Relaxed crystal structures

Sr2GeO4 (I4/mmm), no spin, relaxed in r2SCAN:
{"group": "I4/mmm", "cell": {"a": 3.835, "c": 12.349}, "sites": [["Sr", "4e", 0, 0, 0.3557], ["Ge", "2a", 0, 0, 0], ["O", "4c", 0, 0.5, 0], ["O", "4e", 0, 0, 0.1536]]}
